Relaxed structures from a DFT study of these cases:
- MoCl5 adsorbed on a full inhibitor layer of trimethoxy(phenyl)silane (bound by SiPh(OMe)3 → SiC9H13O3* + ½ H2; 1.3 per nm²) on bare Mo(110)
- the reaction MoCl5 → MoCl4* + Cl* at a full inhibitor layer of trimethoxy(phenyl)silane (bound by SiPh(OMe)3 → SiC9H13O3* + ½ H2; 1.3 per nm²) on bare Mo(110)
- MoCl5 adsorbed on a full inhibitor layer of trimethoxy(phenyl)silane (bound by SiPh(OMe)3 → SiC9H13O3* + ½ H2; 1.3 per nm²), less one molecule per cell, on bare Mo(110)
- the reaction MoCl5 → MoCl4* + Cl* at a full inhibitor layer of trimethoxy(phenyl)silane (bound by SiPh(OMe)3 → SiC9H13O3* + ½ H2; 1.3 per nm²), less one molecule per cell, on bare Mo(110)

They can include metastable forms and reference structures, such as a clean host or a free molecule. Learned potentials proposed many of the starting structures, and made any amorphous part.

A slab (C9Cl5H13Mo89O3Si), relaxed in r2SCAN+rVV10 with the first 44 atoms held:
120
Lattice="12.9631 0 0 -6.1003 11.8623 0 0 0 27.5" pbc="T T F"
Mo 6.482 0 6
Mo 9.15 0.539 6
Mo 11.819 1.078 6
Mo 1.525 1.618 6
Mo 4.194 2.157 6
Mo 6.863 2.696 6
Mo 9.532 3.235 6
Mo -0.762 3.774 6
Mo 1.906 4.314 6
Mo 4.575 4.853 6
Mo 7.244 5.392 6
Mo -3.05 5.931 6
Mo -0.381 6.47 6
Mo 2.288 7.01 6
Mo 4.957 7.549 6
Mo 7.625 8.088 6
Mo -2.669 8.627 6
Mo 0 9.166 6
Mo 2.669 9.706 6
Mo 5.338 10.245 6
Mo -4.957 10.784 6
Mo -2.288 11.323 6
Mo 0 0 8.223
Mo 2.669 0.539 8.223
Mo 5.338 1.078 8.223
Mo 8.007 1.618 8.223
Mo 10.676 2.157 8.223
Mo 0.381 2.696 8.223
Mo 3.05 3.235 8.223
Mo 5.719 3.774 8.223
Mo 8.388 4.314 8.223
Mo -1.906 4.853 8.223
Mo 0.763 5.392 8.223
Mo 3.431 5.931 8.223
Mo 6.1 6.47 8.223
Mo 8.769 7.01 8.223
Mo -1.525 7.549 8.223
Mo 1.144 8.088 8.223
Mo 3.813 8.627 8.223
Mo 6.482 9.166 8.223
Mo -3.813 9.706 8.223
Mo -1.144 10.245 8.223
Mo 1.525 10.784 8.223
Mo 4.194 11.323 8.223
Mo 9.145 0.543 10.448
Mo 1.508 1.612 10.441
Mo 6.842 2.713 10.427
Mo 1.908 4.321 10.44
Mo -0.39 6.468 10.438
Mo 4.957 7.55 10.45
Mo 7.626 8.076 10.435
Mo 5.35 10.226 10.414
Mo -4.958 10.768 10.445
Mo 6.464 0.004 10.467
Mo 11.821 1.065 10.473
Mo 4.201 2.162 10.471
Mo 9.518 3.238 10.489
Mo -0.787 3.754 10.494
Mo 4.589 4.87 10.482
Mo 7.252 5.386 10.458
Mo 9.91 5.916 10.46
Mo 2.286 7.005 10.465
Mo -2.666 8.618 10.455
Mo 0.008 9.161 10.455
Mo 2.666 9.688 10.463
Mo -2.287 11.328 10.452
Mo 12.939 0.013 12.618
Mo 2.657 0.513 12.593
Mo 5.33 1.091 12.61
Mo 7.971 1.568 12.598
Mo 0.422 2.719 12.596
Mo 2.979 3.229 12.58
Mo 8.406 4.265 12.606
Mo -1.823 4.938 12.622
Mo 0.756 5.354 12.622
Mo -1.508 7.567 12.581
Mo 1.07 8.027 12.606
Mo 3.78 8.625 12.619
Mo 6.436 9.18 12.638
Mo -3.829 9.693 12.57
Mo -1.198 10.229 12.621
Mo 4.202 11.295 12.556
Mo 5.747 3.738 12.668
Mo 3.417 5.894 12.651
Mo 6.105 6.456 12.692
Mo 8.726 7.039 12.662
Mo 1.568 10.747 12.733
Mo 10.599 2.11 12.894
Mo 9.064 0.453 14.438
C 2.499 4.802 14.414
Cl -0.463 1.572 14.602
Cl 10.055 3.944 14.605
Cl 2.086 9.01 14.625
Cl -1.853 11.795 14.577
C 8.175 8.727 14.652
H 2.771 3.783 14.781
C 7.571 6.343 14.807
C 5.784 8.084 14.769
C 6.786 9.104 14.84
H 1.537 5.053 14.896
O 3.486 5.778 14.87
C 6.149 6.669 14.873
C 8.583 7.352 14.863
H -4.05 9.492 14.934
O 5.538 3.9 14.953
H 7.85 5.348 15.138
H 4.785 8.359 15.106
H 6.541 2.146 15.341
H -3.426 7.131 15.329
H 6.541 10.064 15.279
Si 5.008 5.391 15.456
C 5.934 2.857 15.896
H 5.042 2.374 16.289
H 6.516 3.296 16.704
Cl 8.852 0.577 16.76
O 4.84 5.199 17.061
H 3.502 6.686 17.652
H 5.227 7.09 17.846
C 4.487 6.289 17.914
H 4.459 5.915 18.936

A slab (C9Cl5H13Mo89O3Si, net moment 0.9 μB), relaxed in r2SCAN+rVV10 with the first 44 atoms held:
120
Lattice="12.9631 0 0 -6.1003 11.8623 0 0 0 27.5" pbc="T T F"
Mo 6.482 0 6
Mo 9.15 0.539 6
Mo 11.819 1.078 6
Mo 1.525 1.618 6
Mo 4.194 2.157 6
Mo 6.863 2.696 6
Mo 9.532 3.235 6
Mo -0.762 3.774 6
Mo 1.906 4.314 6
Mo 4.575 4.853 6
Mo 7.244 5.392 6
Mo -3.05 5.931 6
Mo -0.381 6.47 6
Mo 2.288 7.01 6
Mo 4.957 7.549 6
Mo 7.625 8.088 6
Mo -2.669 8.627 6
Mo 0 9.166 6
Mo 2.669 9.706 6
Mo 5.338 10.245 6
Mo -4.957 10.784 6
Mo -2.288 11.323 6
Mo 0 0 8.223
Mo 2.669 0.539 8.223
Mo 5.338 1.078 8.223
Mo 8.007 1.618 8.223
Mo 10.676 2.157 8.223
Mo 0.381 2.696 8.223
Mo 3.05 3.235 8.223
Mo 5.719 3.774 8.223
Mo 8.388 4.314 8.223
Mo -1.906 4.853 8.223
Mo 0.763 5.392 8.223
Mo 3.431 5.931 8.223
Mo 6.1 6.47 8.223
Mo 8.769 7.01 8.223
Mo -1.525 7.549 8.223
Mo 1.144 8.088 8.223
Mo 3.813 8.627 8.223
Mo 6.482 9.166 8.223
Mo -3.813 9.706 8.223
Mo -1.144 10.245 8.223
Mo 1.525 10.784 8.223
Mo 4.194 11.323 8.223
Mo 1.536 1.611 10.427
Mo -0.782 3.815 10.421
Mo 9.908 5.937 10.439
Mo 2.285 7.008 10.443
Mo 4.957 7.553 10.432
Mo 7.619 8.092 10.44
Mo 5.336 10.259 10.436
Mo -2.283 11.308 10.441
Mo 9.147 0.54 10.468
Mo 11.809 1.087 10.468
Mo 4.172 2.14 10.487
Mo 6.852 2.678 10.452
Mo 9.519 3.24 10.485
Mo 1.912 4.314 10.46
Mo 4.58 4.835 10.485
Mo 7.254 5.372 10.473
Mo -0.376 6.484 10.465
Mo -2.672 8.612 10.474
Mo 0.011 9.169 10.469
Mo 2.682 9.717 10.469
Mo -4.94 10.779 10.461
Mo 0.379 11.86 10.458
Mo 3.856 8.675 12.548
Mo 0.007 0.025 12.603
Mo 5.35 1.039 12.566
Mo 7.993 1.606 12.602
Mo 10.588 2.184 12.6
Mo 0.343 2.747 12.556
Mo 8.318 4.288 12.575
Mo -1.835 4.909 12.571
Mo 0.842 5.448 12.641
Mo 3.434 5.929 12.608
Mo -1.481 7.525 12.588
Mo 1.188 8.101 12.64
Mo 6.514 9.139 12.624
Mo -3.753 9.668 12.609
Mo -1.113 10.208 12.576
Mo 1.564 10.784 12.602
Mo 2.664 0.47 12.724
Mo 2.951 3.133 12.738
Mo 5.645 3.727 12.704
Mo 6.08 6.461 12.676
Mo 8.767 6.994 12.685
Mo 4.205 11.335 12.666
Cl -1.22 3.328 14.587
C 1.949 6.259 14.569
O 3.429 6.115 14.727
C 7.546 6.123 14.719
C 8.369 8.443 14.694
Cl 11.711 0.058 14.807
Mo 0.887 1.591 14.798
C 6.151 6.574 14.846
C 5.924 8.015 14.765
C 7.008 8.941 14.817
O 5.458 3.97 14.926
C 8.64 7.042 14.881
H 7.745 5.085 15.002
H 1.74 7.268 14.964
H -3.804 9.123 15.023
H 4.951 8.376 15.102
Cl -3.48 11.809 15.131
Cl 2.67 3.176 15.218
H 1.467 5.522 15.221
H -3.398 6.706 15.332
H 6.855 9.896 15.302
Si 4.824 5.459 15.394
H 5.177 2.005 15.522
H 6.828 2.66 15.726
C 5.763 2.874 15.825
H 5.508 3.161 16.843
O 4.56 5.315 16.98
Cl 0.399 1.761 17.134
H 2.949 6.578 17.382
H 2.655 4.838 17.643
C 3.391 5.64 17.727
H 3.686 5.751 18.769
